Relaxed structures from a DFT study of HCOOH adsorbed on fluorinated α-Al2O3(0001), with 15.3 bridging F per nm²

They can include metastable forms and reference structures, such as a clean host or a free molecule. Learned potentials proposed many of the starting structures, and made any amorphous part.

The free adsorbate (1 C, 2 H and 2 O atoms), relaxed in r2SCAN+rVV10:
5
pbc="F F F"
O 0.71 -0.669 -0.039
C -0.391 0.081 0.132
O -0.521 1.209 -0.248
H 1.352 -0.122 -0.519
H -1.15 -0.499 0.674

A slab (42 Al, 1 C, 42 F, 2 H and 44 O atoms), relaxed in r2SCAN+rVV10 with the first 28 atoms held:
131
Lattice="12.5758 0 0 -6.2879 10.891 0 0 0 23" pbc="T T F"
F 10.91 0.639 5
F 1.387 1.123 5.001
F 3.873 1.349 5.001
F 6.419 2.195 5.001
F 9.472 2.679 5
F -0.618 2.905 5
F 1.928 3.751 5
F 4.981 4.235 5
F 7.466 4.461 5
F -2.563 5.307 5
F 0.489 5.791 5
F 2.975 6.017 5
F 5.521 6.863 5
F -4.002 7.347 5
F -1.516 7.573 5
F 1.03 8.419 5.001
F 4.082 8.903 5
F 6.568 9.129 5
F -3.462 9.975 5
F -0.409 10.459 5
F 2.077 10.684 5
Al 5.391 1.038 5.824
Al 0.899 2.593 5.824
Al 8.984 4.149 5.824
Al 4.492 5.705 5.824
Al 0.001 7.261 5.824
Al -4.49 8.817 5.824
Al 3.594 10.373 5.824
Al 2.696 0.519 6.153
Al 10.78 2.074 6.152
Al 6.289 3.631 6.153
Al 1.798 5.187 6.152
Al -2.694 6.742 6.151
Al 5.39 8.298 6.153
Al 0.9 9.854 6.153
O 4.28 0.076 7.067
O 6.778 0.556 7.066
O 9.605 0.925 7.064
O -0.211 1.631 7.066
O 2.287 2.111 7.066
O 5.113 2.48 7.066
O 7.873 3.188 7.066
O 10.371 3.668 7.066
O 0.622 4.035 7.064
O 3.381 4.744 7.066
O 5.88 5.224 7.066
O 8.707 5.592 7.066
O -1.111 6.3 7.065
O 1.389 6.78 7.067
O 4.215 7.147 7.067
O 6.975 7.856 7.065
O -3.102 8.335 7.065
O -0.277 8.704 7.065
O 2.484 9.411 7.067
O 4.982 9.891 7.066
O -4.767 10.259 7.066
Al 0.001 -0.001 7.882
Al 8.086 1.556 7.88
Al 3.594 3.112 7.881
Al -0.897 4.668 7.878
Al 7.186 6.224 7.881
Al 2.696 7.78 7.891
Al -1.796 9.335 7.878
Al 5.39 1.039 8.426
Al 0.897 2.591 8.424
Al 8.983 4.149 8.426
Al 4.492 5.707 8.427
Al 0.003 7.261 8.423
Al -4.492 8.817 8.425
Al 3.595 10.371 8.426
O 8.361 0.118 9.236
O 11.188 0.482 9.242
O 1.113 0.961 9.242
O 3.87 1.669 9.243
O 6.696 2.041 9.242
O 9.197 2.518 9.242
O -0.623 3.223 9.241
O 2.205 3.592 9.239
O 4.705 4.074 9.242
O 7.464 4.781 9.242
O -2.286 5.151 9.243
O 0.211 5.625 9.235
O 2.972 6.338 9.246
O 5.803 6.706 9.24
O 8.301 7.186 9.241
O -1.518 7.892 9.242
O 1.307 8.262 9.242
O 3.807 8.741 9.244
O 6.566 9.448 9.241
O -3.183 9.818 9.242
O -0.684 10.295 9.244
Al 1.795 5.183 10.149
Al 2.695 0.521 10.163
Al 10.778 2.073 10.163
Al 6.288 3.632 10.164
Al -2.694 6.743 10.159
Al 5.391 8.297 10.165
Al 0.904 9.857 10.15
Al 8.083 1.557 10.476
Al 3.593 3.115 10.477
Al -0.899 4.664 10.472
Al 7.189 6.224 10.477
Al 2.701 7.783 10.5
Al -1.798 9.337 10.472
Al -6.288 10.89 10.478
F 7.048 0.401 11.303
F 9.597 1.242 11.309
F -0.486 1.469 11.31
F 2.566 1.959 11.311
F 5.107 2.802 11.312
F 7.598 3.024 11.312
F -1.927 3.514 11.31
F 0.616 4.353 11.306
F 3.1 4.586 11.306
F 6.161 5.07 11.311
F 8.707 5.911 11.309
F -1.371 6.141 11.31
F 1.629 6.625 11.287
F 4.221 7.455 11.303
F 6.709 7.695 11.308
F -2.817 8.179 11.313
F -0.28 9.009 11.315
F 2.207 9.268 11.294
F 5.261 9.735 11.31
F -4.771 10.579 11.311
F -2.279 10.803 11.311
H 0.276 7.464 12.925
O 2.448 7.743 13.753
O 0.24 7.28 13.878
C 1.472 7.43 14.378
H 1.46 7.222 15.457

A slab (42 Al, 1 C, 42 F, 2 H and 44 O atoms), relaxed in r2SCAN+rVV10 with the first 28 atoms held:
131
Lattice="12.5758 0 0 -6.2879 10.891 0 0 0 23" pbc="T T F"
F 10.91 0.639 5
F 1.387 1.123 5.001
F 3.873 1.349 5.001
F 6.419 2.195 5.001
F 9.472 2.679 5
F -0.618 2.905 5
F 1.928 3.751 5
F 4.981 4.235 5
F 7.466 4.461 5
F -2.563 5.307 5
F 0.489 5.791 5
F 2.975 6.017 5
F 5.521 6.863 5
F -4.002 7.347 5
F -1.516 7.573 5
F 1.03 8.419 5.001
F 4.082 8.903 5
F 6.568 9.129 5
F -3.462 9.975 5
F -0.409 10.459 5
F 2.077 10.684 5
Al 5.391 1.038 5.824
Al 0.899 2.593 5.824
Al 8.984 4.149 5.824
Al 4.492 5.705 5.824
Al 0.001 7.261 5.824
Al -4.49 8.817 5.824
Al 3.594 10.373 5.824
Al 2.697 0.519 6.153
Al 10.78 2.075 6.152
Al 6.289 3.631 6.152
Al 1.797 5.186 6.152
Al -2.693 6.743 6.152
Al 5.39 8.298 6.151
Al 0.898 9.854 6.153
O 4.28 0.076 7.067
O 6.779 0.556 7.066
O 9.605 0.924 7.066
O -0.212 1.632 7.066
O 2.286 2.112 7.066
O 5.114 2.481 7.065
O 7.873 3.187 7.066
O 10.372 3.667 7.065
O 0.621 4.036 7.066
O 3.382 4.744 7.065
O 5.88 5.224 7.066
O 8.706 5.591 7.064
O -1.11 6.3 7.066
O 1.389 6.779 7.066
O 4.215 7.148 7.066
O 6.974 7.856 7.064
O -3.102 8.336 7.067
O -0.277 8.703 7.068
O 2.484 9.412 7.066
O 4.982 9.891 7.065
O -4.768 10.26 7.066
Al 0 0 7.878
Al 8.085 1.555 7.882
Al 3.595 3.112 7.88
Al -0.898 4.668 7.88
Al 7.188 6.224 7.878
Al 2.695 7.779 7.881
Al -1.796 9.336 7.891
Al 5.391 1.036 8.426
Al 0.899 2.595 8.426
Al 8.982 4.146 8.424
Al 4.492 5.705 8.426
Al 0.001 7.263 8.427
Al -4.489 8.817 8.423
Al 3.593 10.373 8.425
O 8.362 0.113 9.241
O 11.189 0.482 9.242
O 1.113 0.96 9.244
O 3.87 1.673 9.236
O 6.697 2.038 9.242
O 9.197 2.517 9.242
O -0.621 3.225 9.243
O 2.205 3.596 9.242
O 4.705 4.074 9.242
O 7.462 4.779 9.241
O -2.287 5.148 9.238
O 0.213 5.63 9.242
O 2.973 6.336 9.242
O 5.799 6.707 9.244
O 8.296 7.181 9.234
O -1.52 7.893 9.246
O 1.311 8.262 9.24
O 3.81 8.741 9.241
O 6.567 9.448 9.242
O -3.184 9.817 9.242
O -0.684 10.297 9.245
Al -2.696 6.739 10.149
Al 2.7 0.522 10.151
Al 10.78 2.076 10.164
Al 6.287 3.628 10.163
Al 1.797 5.188 10.164
Al 5.391 8.299 10.159
Al 0.9 9.853 10.165
Al -0.001 0.002 10.472
Al 8.085 1.555 10.478
Al 3.592 3.113 10.476
Al -0.898 4.671 10.477
Al 7.186 6.219 10.472
Al 2.698 7.78 10.477
Al -1.79 9.339 10.501
F 7.057 0.4 11.31
F 9.601 1.244 11.311
F -0.483 1.468 11.311
F 2.557 1.957 11.303
F 5.106 2.798 11.309
F 7.598 3.025 11.31
F -1.926 3.515 11.311
F 0.615 4.358 11.312
F 3.107 4.58 11.312
F 6.157 5.069 11.31
F 8.7 5.909 11.306
F -1.391 6.142 11.306
F 1.669 6.626 11.311
F 4.216 7.466 11.309
F 6.715 7.696 11.31
F -2.863 8.181 11.288
F -0.27 9.01 11.303
F 2.218 9.251 11.308
F 5.268 9.735 11.313
F -4.771 10.565 11.314
F -2.284 10.824 11.294
H -4.187 8.951 12.927
O -2.025 9.314 13.752
O -4.226 8.819 13.888
C -3 9.017 14.386
H -3.016 8.867 15.474

A slab (42 Al, 1 C, 42 F, 2 H and 44 O atoms), relaxed in r2SCAN+rVV10 with the first 28 atoms held:
131
Lattice="12.5758 0 0 -6.2879 10.891 0 0 0 23" pbc="T T F"
F 10.91 0.639 5
F 1.387 1.123 5.001
F 3.873 1.349 5.001
F 6.419 2.195 5.001
F 9.472 2.679 5
F -0.618 2.905 5
F 1.928 3.751 5
F 4.981 4.235 5
F 7.466 4.461 5
F -2.563 5.307 5
F 0.489 5.791 5
F 2.975 6.017 5
F 5.521 6.863 5
F -4.002 7.347 5
F -1.516 7.573 5
F 1.03 8.419 5.001
F 4.082 8.903 5
F 6.568 9.129 5
F -3.462 9.975 5
F -0.409 10.459 5
F 2.077 10.684 5
Al 5.391 1.038 5.824
Al 0.899 2.593 5.824
Al 8.984 4.149 5.824
Al 4.492 5.705 5.824
Al 0.001 7.261 5.824
Al -4.49 8.817 5.824
Al 3.594 10.373 5.824
Al 2.696 0.52 6.154
Al 10.78 2.075 6.152
Al 6.288 3.63 6.153
Al 1.798 5.186 6.152
Al -2.693 6.742 6.152
Al 5.391 8.299 6.151
Al 0.899 9.854 6.152
O 4.28 0.076 7.066
O 6.779 0.555 7.065
O 9.605 0.924 7.066
O -0.212 1.632 7.066
O 2.287 2.112 7.068
O 5.113 2.48 7.067
O 7.873 3.189 7.066
O 10.372 3.668 7.066
O 0.622 4.036 7.066
O 3.382 4.744 7.067
O 5.88 5.224 7.065
O 8.706 5.591 7.066
O -1.11 6.3 7.065
O 1.388 6.78 7.064
O 4.216 7.148 7.065
O 6.975 7.856 7.065
O -3.103 8.335 7.066
O -0.277 8.703 7.066
O 2.484 9.412 7.066
O 4.982 9.891 7.066
O -4.768 10.259 7.066
Al 0.001 0.001 7.881
Al 8.085 1.555 7.88
Al 3.594 3.112 7.891
Al -0.897 4.668 7.88
Al 7.187 6.225 7.877
Al 2.695 7.779 7.878
Al -1.796 9.336 7.882
Al 5.389 1.037 8.426
Al 0.901 2.592 8.427
Al 8.985 4.149 8.426
Al 4.491 5.704 8.423
Al 0 7.263 8.424
Al -4.49 8.818 8.425
Al 3.594 10.373 8.426
O 8.363 0.113 9.242
O 11.188 0.481 9.242
O 1.111 0.958 9.24
O 3.871 1.669 9.245
O 6.701 2.037 9.236
O 9.199 2.517 9.242
O -0.62 3.225 9.242
O 2.207 3.594 9.245
O 4.706 4.074 9.242
O 7.462 4.781 9.245
O -2.286 5.15 9.243
O 0.213 5.63 9.239
O 2.97 6.341 9.235
O 5.798 6.705 9.242
O 8.299 7.184 9.242
O -1.519 7.892 9.242
O 1.307 8.264 9.241
O 3.808 8.74 9.243
O 6.565 9.445 9.241
O -3.184 9.817 9.241
O -0.684 10.296 9.242
Al 6.289 3.624 10.15
Al 1.796 5.19 10.15
Al 2.694 0.519 10.166
Al 10.782 2.074 10.164
Al -2.692 6.742 10.163
Al 5.391 8.298 10.159
Al 0.898 9.856 10.163
Al 8.087 1.558 10.476
Al 3.594 3.106 10.499
Al -0.894 4.667 10.477
Al 7.19 6.225 10.471
Al 2.693 7.782 10.473
Al -1.796 9.337 10.478
Al -6.287 10.889 10.477
F 7.057 0.404 11.309
F 9.6 1.244 11.312
F -0.485 1.466 11.311
F 2.55 1.953 11.303
F 5.127 2.792 11.294
F 7.603 3.033 11.303
F -1.922 3.513 11.312
F 0.625 4.358 11.307
F 3.126 4.611 11.286
F 6.147 5.075 11.317
F 8.699 5.909 11.311
F -1.382 6.135 11.311
F 1.666 6.626 11.306
F 4.209 7.454 11.309
F 6.697 7.686 11.313
F -2.824 8.179 11.31
F -0.281 9.023 11.31
F 2.211 9.249 11.31
F 5.258 9.731 11.309
F -4.774 10.57 11.308
F -2.283 10.804 11.31
H 4.604 5.35 12.941
O 3.665 3.364 13.756
O 4.358 5.512 13.867
C 3.816 4.392 14.358
H 3.525 4.553 15.405

A slab (42 Al, 1 C, 42 F, 2 H and 44 O atoms), relaxed in r2SCAN+rVV10 with the first 28 atoms held:
131
Lattice="12.5758 0 0 -6.2879 10.891 0 0 0 23" pbc="T T F"
F 10.91 0.639 5
F 1.387 1.123 5.001
F 3.873 1.349 5.001
F 6.419 2.195 5.001
F 9.472 2.679 5
F -0.618 2.905 5
F 1.928 3.751 5
F 4.981 4.235 5
F 7.466 4.461 5
F -2.563 5.307 5
F 0.489 5.791 5
F 2.975 6.017 5
F 5.521 6.863 5
F -4.002 7.347 5
F -1.516 7.573 5
F 1.03 8.419 5.001
F 4.082 8.903 5
F 6.568 9.129 5
F -3.462 9.975 5
F -0.409 10.459 5
F 2.077 10.684 5
Al 5.391 1.038 5.824
Al 0.899 2.593 5.824
Al 8.984 4.149 5.824
Al 4.492 5.705 5.824
Al 0.001 7.261 5.824
Al -4.49 8.817 5.824
Al 3.594 10.373 5.824
Al 2.695 0.519 6.153
Al 10.781 2.074 6.153
Al 6.289 3.631 6.152
Al 1.797 5.186 6.152
Al -2.694 6.742 6.151
Al 5.39 8.299 6.152
Al 0.899 9.854 6.152
O 4.281 0.077 7.065
O 6.779 0.557 7.066
O 9.605 0.924 7.066
O -0.211 1.632 7.068
O 2.287 2.111 7.066
O 5.114 2.481 7.066
O 7.873 3.188 7.066
O 10.371 3.668 7.065
O 0.622 4.036 7.065
O 3.382 4.743 7.066
O 5.88 5.224 7.066
O 8.706 5.592 7.065
O -1.11 6.3 7.066
O 1.388 6.78 7.065
O 4.215 7.147 7.066
O 6.975 7.855 7.065
O -3.103 8.335 7.064
O -0.277 8.703 7.066
O 2.482 9.412 7.065
O 4.982 9.892 7.067
O -4.768 10.259 7.067
Al 0 0 7.891
Al 8.086 1.557 7.882
Al 3.594 3.112 7.881
Al -0.897 4.667 7.881
Al 7.188 6.223 7.878
Al 2.695 7.78 7.88
Al -1.796 9.336 7.878
Al 5.394 1.037 8.424
Al 0.897 2.592 8.427
Al 8.984 4.149 8.425
Al 4.491 5.704 8.426
Al 0.001 7.26 8.426
Al -4.491 8.818 8.423
Al 3.594 10.374 8.426
O 8.362 0.113 9.242
O 11.188 0.482 9.244
O 1.112 0.96 9.246
O 3.873 1.669 9.239
O 6.697 2.039 9.242
O 9.197 2.518 9.241
O -0.623 3.228 9.24
O 2.205 3.593 9.242
O 4.705 4.073 9.243
O 7.463 4.781 9.242
O -2.288 5.152 9.241
O 0.213 5.63 9.242
O 2.971 6.334 9.241
O 5.8 6.707 9.243
O 8.298 7.186 9.241
O -1.52 7.892 9.244
O 1.307 8.261 9.242
O 3.804 8.738 9.236
O 6.566 9.447 9.242
O -3.179 9.817 9.235
O -0.682 10.296 9.241
Al 2.7 0.518 10.149
Al 10.781 2.076 10.165
Al 6.287 3.629 10.163
Al 1.796 5.185 10.164
Al -2.695 6.742 10.159
Al 5.385 8.3 10.15
Al 0.902 9.854 10.163
Al 12.571 0.003 10.5
Al 8.087 1.556 10.478
Al 3.591 3.11 10.477
Al -0.899 4.669 10.477
Al 7.186 6.221 10.472
Al 2.696 7.777 10.476
Al -1.791 9.336 10.472
F 7.057 0.4 11.31
F 9.601 1.244 11.31
F -0.481 1.484 11.303
F 2.564 1.947 11.306
F 5.107 2.798 11.311
F 7.598 3.025 11.31
F -1.932 3.518 11.308
F 0.615 4.356 11.311
F 3.106 4.577 11.312
F 6.158 5.071 11.311
F 8.699 5.918 11.313
F -1.387 6.141 11.309
F 1.668 6.623 11.311
F 4.215 7.459 11.303
F 6.711 7.699 11.314
F -2.835 8.19 11.31
F -0.281 9.021 11.31
F 2.212 9.246 11.309
F 5.243 9.724 11.293
F -4.754 10.544 11.287
F -2.28 10.803 11.306
H -4.75 9.002 12.918
O -6.144 10.69 13.75
O -4.612 9.034 13.879
C -5.396 9.995 14.381
H -5.253 10.056 15.468
